Relaxed point defects in HfPd3 (P63/mmc)

Each is one defect in a periodic cell, named by the atoms that it adds and removes. Nearby atoms may have rearranged, and its site needn't be the most stable one. Unless it was free, the lattice is the bulk crystal's, which may come from another functional.

One interstitial H atom (HHf4Pd12), relaxed in r2SCAN with the lattice free:
17
Lattice="2.8129 4.8721 0 2.8129 -4.8721 0 0 0 -9.3238" pbc="T T T"
Hf 2.813 4.86 -9.32
Hf 2.813 -1.636 -7.056
Pd 1.424 0.809 -7.007
Pd 4.203 0.809 -7.007
Pd 2.813 3.216 -7.007
Pd 2.813 0.002 -4.683
Pd 1.419 2.417 -4.683
Pd 4.207 2.417 -4.683
Hf 2.813 4.86 -4.726
H 2.813 -1.636 -3.693
Pd 2.813 -3.264 -2.339
Pd 1.404 -0.823 -2.339
Pd 4.223 -0.823 -2.339
Hf 2.813 1.612 -2.297
Pd 2.813 -0.013 -0.014
Pd 1.406 2.424 -0.014
Pd 4.22 2.424 -0.014
